Relaxed surfaces of Hf7PbO15 (P21)

Miller indices refer to the conventional cell with roughly a = 5.1 Å, b = 5.2 Å, c = 21.9 Å, beta = 98.9°. A slab's termination, or an adsorbate's site, needn't be the most stable one. Unless it was free, the lattice is the bulk crystal's, which may come from another functional.

A (001) slab (14 Hf, 30 O and 2 Pb atoms), relaxed in r2SCAN:
46
Lattice="5.0964 0 0 0 5.2096 0 0 0 36.2035" pbc="T T F"
Pb 2.736 2.681 7.822
O 1.3 3.835 8.921
O 1.714 1.229 9.128
O 3.763 3.458 9.623
Hf 0.371 2.441 10.158
Hf 2.48 4.956 10.371
O 4.201 0.867 10.657
O 0.949 3.875 11.5
O 1.418 1.337 11.727
O 3.269 4.296 12.295
Hf 4.927 0.227 12.631
Hf 2.075 2.84 13.107
O 3.781 1.732 13.368
O 0.497 3.979 14.066
O 0.99 1.29 14.314
O 2.82 3.514 14.976
Hf 4.532 2.404 15.274
Hf 1.631 5.016 15.701
O 3.348 0.902 15.988
O 0.07 3.887 16.678
O 0.561 1.365 16.916
O 2.377 4.359 17.6
Hf 4.089 0.244 17.885
Hf 1.206 2.849 18.318
O 2.918 1.754 18.604
O 4.734 3.969 19.288
O 0.128 1.282 19.526
O 1.947 3.506 20.216
Hf 3.664 2.412 20.503
Hf 0.763 5.009 20.93
O 2.475 0.909 21.228
O 4.305 3.895 21.89
O 4.798 1.374 22.137
O 1.514 4.337 22.836
Hf 3.22 0.235 23.096
Hf 0.368 2.832 23.573
O 2.026 1.692 23.908
O 3.877 3.942 24.476
O 4.345 1.27 24.704
O 1.094 3.472 25.546
Hf 2.815 2.352 25.832
Hf 4.924 5.046 26.046
O 1.531 0.853 26.581
O 3.581 3.834 27.076
O 3.995 1.23 27.283
Pb 2.559 0.076 28.381
